Relaxed surfaces of Co3S4Se (R3m)

Miller indices refer to the conventional cell with roughly a = 6.6 Å, c = 80.5 Å. A slab's termination, or an adsorbate's site, needn't be the most stable one. Unless it was free, the lattice is the bulk crystal's, which may come from another functional.

A (0001) slab (24 Co, 32 S and 8 Se atoms, net moment 0.4 μB), relaxed in RPBE with the first 40 atoms held:
64
Lattice="6.6323 0 0 -3.3161 5.7437 0 0 0 38.8235" pbc="T T F"
Co 0 0 11.395
S 1.502 0.867 12.726
S 5.131 0.867 12.726
S 3.316 4.01 12.726
S 0 3.829 12.885
Co 0 1.864 14.036
Co -1.702 4.812 14.036
Co 1.702 4.812 14.036
S 0 0 15.255
S -1.571 2.922 15.321
S 1.571 2.922 15.321
S 0 5.644 15.321
Co 3.316 1.915 16.045
Co 0 3.829 16.738
S 0 2.093 18.111
S -1.504 4.697 18.111
S 1.504 4.697 18.111
S 3.316 1.915 18.187
Co -1.632 2.887 19.385
Co 1.632 2.887 19.385
Co 0 5.713 19.385
S 0 3.829 20.615
S 1.767 1.02 20.695
S 4.865 1.02 20.695
S 3.316 3.703 20.695
Co 0 0 21.408
Co 3.316 1.915 22.117
Co 0 3.829 22.768
S 3.316 0.112 23.489
S 1.755 2.816 23.489
S 4.877 2.816 23.489
S 0 0 23.556
Co 1.652 0.954 24.792
Co 4.981 0.954 24.792
Co 3.316 3.837 24.792
S 3.316 1.915 25.956
S 0 1.732 26.091
S -1.816 4.878 26.091
S 1.816 4.878 26.091
Co 0 0 27.422
Se 0 0 6.863
Se -1.567 2.924 7.07
Se 1.567 2.924 7.07
Se 0 5.639 7.07
Co 1.602 0.925 8.409
Co 5.031 0.925 8.409
Co 3.316 3.894 8.409
Co 0 3.829 8.645
S 3.316 1.915 9.401
S 0 1.786 9.691
S -1.769 4.851 9.691
S 1.769 4.851 9.691
S 1.55 0.895 29.137
S 5.082 0.895 29.137
S 3.316 3.954 29.137
S 0 3.829 29.43
Co 3.316 1.915 30.185
Co 0 1.847 30.418
Co -1.717 4.82 30.418
Co 1.717 4.82 30.418
Se 3.316 0.104 31.761
Se 1.749 2.82 31.761
Se 4.884 2.82 31.761
Se 0 0 31.965

A (0001) slab (24 Co, 32 S and 8 Se atoms, net moment 0.4 μB), relaxed in RPBE with the first 33 atoms held:
64
Lattice="6.6323 0 0 -3.3161 5.7437 0 0 0 38.8235" pbc="T T F"
Se 0 0 5.613
Se -1.567 2.924 5.82
Se 1.567 2.924 5.82
Se 0 5.639 5.82
Co 1.602 0.925 7.159
Co 5.031 0.925 7.159
Co 3.316 3.894 7.159
Co 0 3.829 7.395
S 3.316 1.915 8.151
S 0 1.786 8.441
S -1.769 4.851 8.441
S 1.769 4.851 8.441
Co 0 0 10.145
S 1.502 0.867 11.476
S 5.131 0.867 11.476
S 3.316 4.01 11.476
S 0 3.829 11.635
Co 0 1.864 12.786
Co -1.702 4.812 12.786
Co 1.702 4.812 12.786
S 0 0 14.005
S -1.571 2.922 14.071
S 1.571 2.922 14.071
S 0 5.644 14.071
Co 3.316 1.915 14.795
Co 0 3.829 15.488
S 3.316 1.915 16.937
S 0 2.093 16.861
S -1.504 4.697 16.861
S 1.504 4.697 16.861
Co -1.632 2.887 18.135
Co 1.632 2.887 18.135
Co 0 5.713 18.135
S 0 3.829 19.387
S 1.776 1.025 19.476
S 4.856 1.025 19.476
S 3.316 3.693 19.476
Co 0 0 20.203
Co 3.316 1.915 20.916
Co 0 3.829 21.561
S 3.316 0.12 22.315
S 1.762 2.812 22.315
S 4.87 2.812 22.315
S 0 0 22.364
Co 1.636 0.944 23.635
Co 4.997 0.944 23.635
Co 3.316 3.855 23.635
S 3.316 1.915 24.774
S 0 1.706 24.971
S -1.838 4.891 24.971
S 1.838 4.891 24.971
Co 0 0 26.347
S 1.549 0.894 28.042
S 5.083 0.894 28.042
S 3.316 3.955 28.042
S 0 3.829 28.345
Co 3.316 1.915 29.09
Co 0 1.843 29.327
Co -1.72 4.822 29.327
Co 1.72 4.822 29.327
Se 3.316 0.107 30.667
Se 1.75 2.819 30.667
Se 4.882 2.819 30.667
Se 0 0 30.878

A (0001) slab with O added as an adsorbate (24 Co, 1 O, 32 S and 8 Se atoms, net moment 1.1 μB), relaxed in RPBE with the first 34 atoms held:
65
Lattice="6.6323 0 0 -3.3161 5.7437 0 0 0 38.8235" pbc="T T F"
Se 0 0 5.609
Se 3.316 0.104 5.813
Se 1.749 2.82 5.813
Se 4.884 2.82 5.813
Co 0 1.847 7.156
Co -1.717 4.82 7.156
Co 1.717 4.82 7.156
Co 3.316 1.915 7.389
S 0 3.829 8.144
S 1.55 0.895 8.437
S 5.082 0.895 8.437
S 3.316 3.954 8.437
Co 0 0 10.151
S 0 1.732 11.483
S -1.816 4.878 11.483
S 1.816 4.878 11.483
S 3.316 1.915 11.617
Co 1.652 0.954 12.782
Co 4.981 0.954 12.782
Co 3.316 3.837 12.782
S 0 0 14.017
S 3.316 0.112 14.085
S 1.755 2.816 14.085
S 4.877 2.816 14.085
Co 0 3.829 14.806
Co 3.316 1.915 15.457
Co 0 0 16.165
S 1.767 1.02 16.878
S 4.865 1.02 16.878
S 3.316 3.703 16.878
S 0 3.829 16.959
Co -1.632 2.887 18.189
Co 1.632 2.887 18.189
Co 0 5.713 18.189
S 3.315 1.913 19.411
S 0 2.112 19.488
S -1.487 4.686 19.49
S 1.481 4.683 19.493
Co -0.009 3.824 20.901
Co 3.298 1.905 21.588
S -1.569 2.906 22.35
S 1.544 2.92 22.36
S 0 5.621 22.36
S 3.31 5.728 22.424
Co -0.029 1.823 23.684
Co -1.726 4.795 23.661
Co 1.715 4.816 23.694
S -0.009 3.816 24.785
S 1.464 0.833 25.006
S 3.315 4.003 25.023
S 5.172 0.825 25.067
Co 3.322 5.691 26.435
S -1.034 4.985 27.73
S 0.263 1.724 28.097
S 2.035 4.846 28.142
S 3.665 2.047 28.492
Co 3.981 4.148 28.824
Co 0.24 3.767 29.206
Co 1.919 0.828 29.318
Co 5.294 0.893 29.46
Se 1.739 2.74 30.737
Se -2.979 5.464 30.681
Se 0.268 5.61 30.72
Se -1.159 2.768 30.863
O 0.36 2.452 31.974

A (0001) slab with O added as an adsorbate (24 Co, 1 O, 32 S and 8 Se atoms, net moment 0.6 μB), relaxed in RPBE with the first 33 atoms held:
65
Lattice="6.6323 0 0 -3.3161 5.7437 0 0 0 38.8235" pbc="T T F"
Se 0 0 5.613
Se -1.567 2.924 5.82
Se 1.567 2.924 5.82
Se 0 5.639 5.82
Co 1.602 0.925 7.159
Co 5.031 0.925 7.159
Co 3.316 3.894 7.159
Co 0 3.829 7.395
S 3.316 1.915 8.151
S 0 1.786 8.441
S -1.769 4.851 8.441
S 1.769 4.851 8.441
Co 0 0 10.145
S 1.502 0.867 11.476
S 5.131 0.867 11.476
S 3.316 4.01 11.476
S 0 3.829 11.635
Co 0 1.864 12.786
Co -1.702 4.812 12.786
Co 1.702 4.812 12.786
S 0 0 14.005
S -1.571 2.922 14.071
S 1.571 2.922 14.071
S 0 5.644 14.071
Co 3.316 1.915 14.795
Co 0 3.829 15.488
S 3.316 1.915 16.937
S 0 2.093 16.861
S -1.504 4.697 16.861
S 1.504 4.697 16.861
Co -1.632 2.887 18.135
Co 1.632 2.887 18.135
Co 0 5.713 18.135
S 0.001 3.83 19.387
S 1.781 1.027 19.478
S 4.858 1.025 19.475
S 3.318 3.693 19.477
Co 0.003 0.001 20.198
Co 3.322 1.917 20.915
Co 0.007 3.838 21.56
S 3.332 0.128 22.321
S 1.766 2.814 22.316
S 4.886 2.803 22.316
S -3.299 5.74 22.356
Co 5.028 0.94 23.645
Co 1.634 0.953 23.637
Co 3.328 3.855 23.623
S 3.334 1.914 24.758
S -1.814 4.887 24.947
S 0.02 1.669 25.008
S 1.856 4.88 24.976
Co 3.332 5.708 26.382
S 3.876 3.384 27.702
S 1.7 0.628 28.057
S 5.282 0.652 28.1
S 0.36 3.587 28.467
Co 2.335 4.365 28.788
Co 3.454 1.665 29.169
Co -1.567 4.492 29.281
Co 0.174 1.592 29.419
Se 3.313 5.304 30.645
Se 5.065 2.564 30.683
Se -0.001 5.601 30.703
Se 1.885 2.376 30.826
O 2.371 0.907 31.937

A (0001) slab with O added as an adsorbate (24 Co, 1 O, 32 S and 8 Se atoms, net moment 1 μB), relaxed in RPBE with the first 34 atoms held:
65
Lattice="6.6323 0 0 -3.3161 5.7437 0 0 0 38.8235" pbc="T T F"
Se 0 0 5.609
Se 3.316 0.104 5.813
Se 1.749 2.82 5.813
Se 4.884 2.82 5.813
Co 0 1.847 7.156
Co -1.717 4.82 7.156
Co 1.717 4.82 7.156
Co 3.316 1.915 7.389
S 0 3.829 8.144
S 1.55 0.895 8.437
S 5.082 0.895 8.437
S 3.316 3.954 8.437
Co 0 0 10.151
S 0 1.732 11.483
S -1.816 4.878 11.483
S 1.816 4.878 11.483
S 3.316 1.915 11.617
Co 1.652 0.954 12.782
Co 4.981 0.954 12.782
Co 3.316 3.837 12.782
S 0 0 14.017
S 3.316 0.112 14.085
S 1.755 2.816 14.085
S 4.877 2.816 14.085
Co 0 3.829 14.806
Co 3.316 1.915 15.457
Co 0 0 16.165
S 1.767 1.02 16.878
S 4.865 1.02 16.878
S 3.316 3.703 16.878
S 0 3.829 16.959
Co -1.632 2.887 18.189
Co 1.632 2.887 18.189
Co 0 5.713 18.189
S 3.315 1.915 19.412
S -0.001 2.114 19.488
S -1.488 4.689 19.485
S 1.485 4.688 19.488
Co -0.003 3.831 20.896
Co 3.31 1.918 21.581
S -1.574 2.937 22.342
S 1.558 2.93 22.346
S -0.014 5.638 22.342
S 6.619 0.008 22.427
Co -0.009 1.867 23.653
Co -1.72 4.822 23.659
Co 1.694 4.818 23.653
S -0.013 3.836 24.798
S 1.458 0.859 25.004
S 5.14 0.862 24.994
S 3.302 4.051 25.004
Co 6.61 0.013 26.376
S 3.27 1.941 27.895
S -0.046 1.821 28.07
S -1.809 4.874 28.074
S 1.716 4.873 28.07
Co -0.046 3.856 29.131
Co 1.758 1.069 29.223
Co 4.781 1.069 29.221
Co 3.269 3.687 29.223
Se 6.584 0.028 30.544
Se -1.646 2.932 30.658
Se 1.551 2.934 30.659
Se -0.047 5.703 30.658
O 6.582 0.029 32.204

A (0001) slab with O2H added as an adsorbate (24 Co, 1 H, 2 O, 32 S and 8 Se atoms, net moment 0.6 μB), relaxed in RPBE with the first 33 atoms held:
67
Lattice="6.6323 0 0 -3.3161 5.7437 0 0 0 38.8235" pbc="T T F"
Se 0 0 5.613
Se -1.567 2.924 5.82
Se 1.567 2.924 5.82
Se 0 5.639 5.82
Co 1.602 0.925 7.159
Co 5.031 0.925 7.159
Co 3.316 3.894 7.159
Co 0 3.829 7.395
S 3.316 1.915 8.151
S 0 1.786 8.441
S -1.769 4.851 8.441
S 1.769 4.851 8.441
Co 0 0 10.145
S 1.502 0.867 11.476
S 5.131 0.867 11.476
S 3.316 4.01 11.476
S 0 3.829 11.635
Co 0 1.864 12.786
Co -1.702 4.812 12.786
Co 1.702 4.812 12.786
S 0 0 14.005
S -1.571 2.922 14.071
S 1.571 2.922 14.071
S 0 5.644 14.071
Co 3.316 1.915 14.795
Co 0 3.829 15.488
S 3.316 1.915 16.937
S 0 2.093 16.861
S -1.504 4.697 16.861
S 1.504 4.697 16.861
Co -1.632 2.887 18.135
Co 1.632 2.887 18.135
Co 0 5.713 18.135
S 0 3.829 19.386
S 1.776 1.025 19.476
S 4.856 1.026 19.476
S 3.316 3.692 19.476
Co 0 0 20.202
Co 3.315 1.914 20.915
Co -0.003 3.827 21.559
S 3.32 0.117 22.313
S 1.762 2.817 22.313
S 4.868 2.81 22.316
S 0.002 0.001 22.365
Co 1.642 0.948 23.627
Co 4.997 0.943 23.637
Co 3.316 3.856 23.637
S 3.318 1.915 24.774
S 0.003 1.715 24.956
S -1.829 4.889 24.957
S 1.857 4.901 24.99
Co 0.036 0.021 26.348
S 1.628 0.94 27.944
S 5.155 0.891 28.085
S 3.352 4.02 28.085
S 0.069 3.866 28.256
Co 3.324 1.923 29.143
Co 0.168 1.84 29.327
Co -1.637 4.966 29.327
Co 1.719 4.819 29.383
Se -1.619 2.898 30.366
Se 3.37 0.128 30.705
Se 1.788 2.851 30.709
Se 0.05 0.028 30.864
O 4.651 2.697 32.32
O -0.976 3.41 33.07
H -1.432 4.258 33.251

A (0001) slab with O2H added as an adsorbate (24 Co, 1 H, 2 O, 32 S and 8 Se atoms, net moment 1 μB), relaxed in RPBE with the first 34 atoms held:
67
Lattice="6.6323 0 0 -3.3161 5.7437 0 0 0 38.8235" pbc="T T F"
Se 0 0 5.609
Se 3.316 0.104 5.813
Se 1.749 2.82 5.813
Se 4.884 2.82 5.813
Co 0 1.847 7.156
Co -1.717 4.82 7.156
Co 1.717 4.82 7.156
Co 3.316 1.915 7.389
S 0 3.829 8.144
S 1.55 0.895 8.437
S 5.082 0.895 8.437
S 3.316 3.954 8.437
Co 0 0 10.151
S 0 1.732 11.483
S -1.816 4.878 11.483
S 1.816 4.878 11.483
S 3.316 1.915 11.617
Co 1.652 0.954 12.782
Co 4.981 0.954 12.782
Co 3.316 3.837 12.782
S 0 0 14.017
S 3.316 0.112 14.085
S 1.755 2.816 14.085
S 4.877 2.816 14.085
Co 0 3.829 14.806
Co 3.316 1.915 15.457
Co 0 0 16.165
S 1.767 1.02 16.878
S 4.865 1.02 16.878
S 3.316 3.703 16.878
S 0 3.829 16.959
Co -1.632 2.887 18.189
Co 1.632 2.887 18.189
Co 0 5.713 18.189
S 3.316 1.914 19.411
S 0 2.112 19.489
S -1.484 4.686 19.489
S 1.485 4.687 19.489
Co 0.001 3.826 20.9
Co 3.317 1.911 21.585
S 0.001 0.002 22.427
S -1.567 2.932 22.351
S 1.568 2.932 22.35
S 0.001 5.628 22.352
Co 0.001 1.857 23.66
Co -1.715 4.82 23.676
Co 1.717 4.82 23.676
S 0.001 3.831 24.792
S 1.488 0.865 25.002
S 5.148 0.864 25.003
S 3.318 4.06 25.042
Co 0.002 0.051 26.395
S 0.005 1.886 27.973
S -1.801 4.92 28.122
S 1.811 4.917 28.122
S 3.323 1.998 28.289
Co 0.003 3.85 29.18
Co 1.518 1.074 29.36
Co 5.127 1.074 29.36
Co 3.324 3.901 29.418
Se 3.319 0.057 30.405
Se -1.569 2.981 30.744
Se 1.579 2.989 30.741
Se 0.006 0.061 30.895
O -0.007 5.375 32.363
O 3.194 0.847 33.128
H 2.228 0.88 33.296
